Relaxed surfaces of GeSe (Pnma)

Miller indices refer to the conventional cell with roughly a = 10.9 Å, b = 3.8 Å, c = 4.4 Å. A slab's termination, or an adsorbate's site, needn't be the most stable one. Unless it was free, the lattice is the bulk crystal's, which may come from another functional.

A (301) slab (16 Ge and 16 Se atoms), relaxed in r2SCAN+D4:
32
Lattice="3.7898 0 0 0 17.6369 0 0 0 25.6061" pbc="T T F"
Se 2.842 13.086 6.914
Se 0.947 9.992 7.257
Ge 0.947 14.583 7.744
Ge 0.947 7.601 8.258
Ge 2.842 11.134 8.539
Se 2.842 16.88 9.762
Se 2.842 8.191 9.868
Se 0.947 13.653 10.116
Ge 2.842 3.204 10.175
Se 0.947 4.848 10.168
Ge 0.947 0.646 10.731
Ge 0.947 10.428 11.302
Ge 2.842 14.852 11.337
Ge 2.842 6.672 11.923
Se 2.842 11.54 12.598
Se 2.842 2.834 12.78
Se 0.947 8.238 12.826
Se 0.947 17.168 13.008
Ge 0.947 4.399 13.683
Ge 2.842 0.643 14.304
Ge 0.947 13.856 14.27
Ge 2.842 10.425 14.875
Se 2.842 6.224 15.438
Ge 0.947 7.868 15.431
Se 2.842 15.055 15.49
Se 0.947 2.881 15.738
Se 0.947 11.828 15.844
Ge 0.947 17.574 17.067
Ge 2.842 3.47 17.348
Ge 2.842 14.126 17.862
Se 2.842 1.08 18.349
Se 0.947 15.623 18.692
